Relaxed surfaces of UIr2Si2 (I4/mmm)

Miller indices refer to the conventional cell with roughly a = 4.0 Å, c = 9.9 Å. A slab's termination, or an adsorbate's site, needn't be the most stable one. Unless it was free, the lattice is the bulk crystal's, which may come from another functional.

A (103) slab (16 Ir, 16 Si and 8 U atoms), relaxed in r2SCAN:
40
Lattice="4.065 0 0 0 15.7693 0 0 0 24.4401" pbc="T T F"
Si 2.033 5.501 7.998
Si 0 13.386 7.998
Ir 0 0.058 8.154
Ir 2.033 7.942 8.154
U 0 3.286 8.415
U 2.033 11.17 8.415
Si 2.033 0.969 8.563
Si 0 8.854 8.563
Ir 0 6.223 9.005
Ir 2.033 14.108 9.005
Ir 2.033 4.739 10.358
Ir 0 12.624 10.358
Si 2.033 2.351 10.566
Si 0 10.236 10.566
U 0 0.027 10.859
U 2.033 7.912 10.859
Si 0 5.55 11.298
Si 2.033 13.434 11.298
Ir 0 3.133 11.561
Ir 2.033 11.018 11.561
Ir 2.033 1.608 12.88
Ir 0 9.493 12.88
Si 0 7.076 13.142
Si 2.033 14.961 13.142
U 2.033 4.714 13.581
U 0 12.598 13.581
Si 0 2.39 13.874
Si 2.033 10.274 13.874
Ir 0 0.002 14.082
Ir 2.033 7.887 14.082
Ir 0 6.403 15.435
Ir 2.033 14.287 15.435
Si 0 3.772 15.877
Si 2.033 11.657 15.877
U 2.033 1.455 16.025
U 0 9.34 16.025
Ir 2.033 4.683 16.286
Ir 0 12.568 16.286
Si 2.033 7.124 16.442
Si 0 15.009 16.442

A (001) slab (8 Ir, 8 Si and 4 U atoms, net moment 0.4 μB), relaxed in r2SCAN with the first 10 atoms held:
20
Lattice="4.065 0 0 0 4.065 0 0 0 34.2183" pbc="T T F"
U 0 0 12.709
Si 2.033 2.033 13.906
Ir 2.033 0 15.208
Ir 0 2.033 15.208
Si 0 0 16.511
U 2.033 2.033 17.708
Si 0 0 18.904
Ir 2.033 0 20.207
Ir 0 2.033 20.207
Si 2.033 2.033 21.51
U 2.033 2.033 7.887
Si 0 0 8.817
Ir 2.033 0 10.199
Ir 0 2.033 10.199
Si 2.033 2.033 11.535
U 0 0 22.664
Si 2.033 2.033 23.936
Ir 2.033 0 25.151
Ir 0 2.033 25.151
Si 0 0 26.354

A (104) slab (20 Ir, 20 Si and 10 U atoms, net moment 0.7 μB), relaxed in r2SCAN with the first 15 atoms held:
50
Lattice="4.065 0 0 0 19.0877 0 0 0 26.1558" pbc="T T F"
Ir 0 3.041 12.013
U 2.033 7.812 12.013
Si 0 10.171 11.968
Ir 0 12.584 12.013
Si 0 5.454 12.058
Si 2.033 17.983 13.033
Ir 2.033 1.309 13.078
Ir 2.033 10.853 13.078
Si 2.033 13.267 13.123
U 0 15.625 13.078
U 2.033 4.35 14.142
Si 0 6.708 14.097
Ir 0 9.122 14.142
Ir 0 18.665 14.142
Si 0 1.991 14.187
Si 0 17.11 7.703
U 2.033 14.893 7.951
Ir 0 0.42 8.21
Si 2.033 1.271 8.732
Si 2.033 5.835 8.776
Ir 2.033 17.686 8.811
U 0 3.585 8.901
Ir 2.033 8.221 9.289
Si 0 9.057 9.811
Si 0 13.589 9.763
Ir 0 6.413 9.883
Ir 0 16.007 9.937
U 2.033 11.351 9.961
U 0 0.027 10.888
Si 2.033 2.374 10.906
Ir 2.033 4.762 11.008
Ir 2.033 14.299 10.973
Si 2.033 16.74 10.997
Ir 2.033 7.395 15.147
Si 2.033 14.574 15.18
Ir 2.033 16.979 15.203
Si 2.033 9.772 15.254
U 0 12.118 15.261
U 2.033 0.792 16.2
Ir 0 15.222 16.197
Si 0 3.101 16.334
Ir 0 5.741 16.27
Si 0 17.626 16.364
Ir 2.033 3.928 16.867
U 0 8.563 17.256
Ir 2.033 13.457 17.257
Si 2.033 6.315 17.381
Si 2.033 10.879 17.447
Ir 0 11.668 17.99
Si 0 14.053 18.241

A (112) slab (20 Ir, 20 Si and 10 U atoms), relaxed in r2SCAN:
50
Lattice="5.7488 0 0 0 11.5326 0 0 0 26.5805" pbc="T T F"
Si 0 3.375 7.663
Si 0 9.141 7.663
U 2.874 4.541 8.244
U 2.874 10.307 8.244
Ir 1.416 1.67 8.44
Ir 4.333 1.67 8.44
Ir 1.416 7.436 8.44
Ir 4.333 7.436 8.44
Si 0 5.535 8.818
Si 0 11.302 8.818
Si 2.874 1.864 10.243
Si 2.874 7.631 10.243
Ir 1.432 0.006 10.8
Ir 4.317 0.006 10.8
U 0 2.906 10.751
Ir 1.432 5.773 10.8
Ir 4.317 5.773 10.8
U 0 8.672 10.751
Si 2.874 3.96 11.399
Si 2.874 9.726 11.399
Si 0 0.429 12.691
Si 0 6.195 12.691
U 2.874 1.468 13.29
Ir 1.434 4.351 13.29
Ir 4.315 4.351 13.29
U 2.874 7.234 13.29
Ir 1.434 10.117 13.29
Ir 4.315 10.117 13.29
Si 0 2.507 13.889
Si 0 8.273 13.889
Si 2.874 4.742 15.181
Si 2.874 10.508 15.181
U 0 0.029 15.829
Ir 1.432 2.929 15.78
Ir 4.317 2.929 15.78
U 0 5.796 15.829
Ir 1.432 8.695 15.78
Ir 4.317 8.695 15.78
Si 2.874 1.071 16.338
Si 2.874 6.837 16.338
Si 0 3.166 17.762
Si 0 8.933 17.762
Ir 1.416 1.265 18.14
Ir 4.333 1.265 18.14
Ir 1.416 7.032 18.14
Ir 4.333 7.032 18.14
U 2.874 4.161 18.337
U 2.874 9.927 18.337
Si 0 5.327 18.918
Si 0 11.093 18.918

A (105) slab (24 Ir, 24 Si and 12 U atoms), relaxed in r2SCAN:
60
Lattice="4.065 0 0 0 22.6509 0 0 0 26.1853" pbc="T T F"
Si 0 2.719 7.882
U 2.033 0.489 7.952
Si 2.033 14.118 8.073
Ir 0 5.066 8.603
Ir 2.033 16.471 8.566
Ir 2.033 3.2 9.036
Ir 0 14.617 9.105
Si 2.033 5.862 9.205
Si 0 17.226 9.168
U 0 8.132 9.571
Si 2.033 10.371 9.634
U 2.033 19.483 9.622
Si 0 21.7 9.656
Ir 0 1.436 10.023
Ir 2.033 12.752 9.991
Ir 0 10.916 10.842
Ir 2.033 22.3 10.932
Si 2.033 2.081 11.139
Si 0 13.303 11.057
U 0 4.439 11.235
U 2.033 15.771 11.21
Si 2.033 6.765 11.473
Si 0 18.117 11.488
Ir 2.033 9.148 11.777
Ir 0 20.51 11.82
Ir 0 7.319 12.615
Ir 2.033 18.661 12.634
Si 0 9.713 12.907
Si 2.033 21.06 13.001
U 0 0.77 13.088
U 2.033 12.086 13.096
Si 0 14.446 13.184
Si 2.033 3.143 13.278
Ir 2.033 5.537 13.569
Ir 0 16.845 13.551
Ir 0 3.708 14.408
Ir 2.033 14.997 14.364
Si 0 6.091 14.711
Si 2.033 17.39 14.697
U 2.033 8.417 14.949
Si 0 10.775 15.046
U 0 19.735 14.975
Si 2.033 22.204 15.128
Ir 2.033 1.94 15.342
Ir 0 13.207 15.253
Ir 0 0.104 16.194
Ir 2.033 11.42 16.161
Si 0 2.485 16.55
Si 2.033 13.807 16.529
U 2.033 4.724 16.613
U 0 16.024 16.562
Si 0 6.994 16.979
Si 2.033 18.281 17.017
Ir 0 9.656 17.148
Ir 2.033 20.89 17.08
Ir 2.033 7.79 17.581
Ir 0 19.036 17.618
Si 0 21.389 18.112
U 0 12.367 18.232
Si 2.033 10.137 18.302

A (116) slab (32 Ir, 32 Si and 16 U atoms), relaxed in r2SCAN:
80
Lattice="5.7488 0 0 0 19.9347 0 0 0 26.3232" pbc="T T F"
Si 0 8.292 7.902
Si 0 18.26 7.902
Si 0 2.082 8.302
U 0 5.099 8.291
Si 0 12.05 8.302
U 0 15.066 8.291
Ir 1.411 0.18 8.403
Ir 4.338 0.18 8.403
Ir 1.411 10.147 8.403
Ir 4.338 10.147 8.403
Si 2.874 5.535 9.053
Si 2.874 15.503 9.053
U 2.874 2.57 9.491
U 2.874 12.537 9.491
Ir 1.458 7.431 9.581
Ir 4.291 7.431 9.581
Ir 1.458 17.399 9.581
Ir 4.291 17.399 9.581
Si 2.874 9.319 10.029
Si 2.874 19.286 10.029
Si 0 3.105 10.589
Si 0 13.072 10.589
U 0 0.045 10.912
U 0 10.012 10.912
Ir 1.453 4.974 11.016
Ir 4.296 4.974 11.016
Ir 1.453 14.941 11.016
Ir 4.296 14.941 11.016
Si 0 6.871 11.381
Si 0 16.839 11.381
Si 2.874 0.612 12.07
Si 2.874 10.579 12.07
Ir 1.44 2.497 12.434
Ir 4.308 2.497 12.434
Ir 1.44 12.464 12.434
Ir 4.308 12.464 12.434
U 2.874 7.484 12.467
U 2.874 17.452 12.467
Si 2.874 4.379 12.884
Si 2.874 14.347 12.884
Si 0 8.095 13.439
Si 0 18.062 13.439
Ir 1.434 0.01 13.889
Ir 4.315 0.01 13.889
U 0 4.99 13.856
Ir 1.434 9.977 13.889
Ir 4.315 9.977 13.889
U 0 14.957 13.856
Si 0 1.895 14.253
Si 0 11.862 14.253
Si 2.874 5.603 14.943
Si 2.874 15.57 14.943
Ir 1.421 7.501 15.307
Ir 4.327 7.501 15.307
Ir 1.421 17.468 15.307
Ir 4.327 17.468 15.307
U 2.874 2.462 15.411
U 2.874 12.43 15.411
Si 2.874 9.369 15.734
Si 2.874 19.337 15.734
Si 0 3.156 16.295
Si 0 13.123 16.295
Ir 1.417 5.043 16.742
Ir 4.332 5.043 16.742
Ir 1.417 15.01 16.742
Ir 4.332 15.01 16.742
U 0 9.905 16.832
U 0 19.872 16.832
Si 0 6.939 17.27
Si 0 16.906 17.27
Ir 1.463 2.327 17.92
Ir 4.286 2.327 17.92
Ir 1.463 12.295 17.92
Ir 4.286 12.295 17.92
Si 2.874 0.425 18.021
U 2.874 7.376 18.032
Si 2.874 10.392 18.021
U 2.874 17.343 18.032
Si 2.874 4.182 18.422
Si 2.874 14.149 18.422
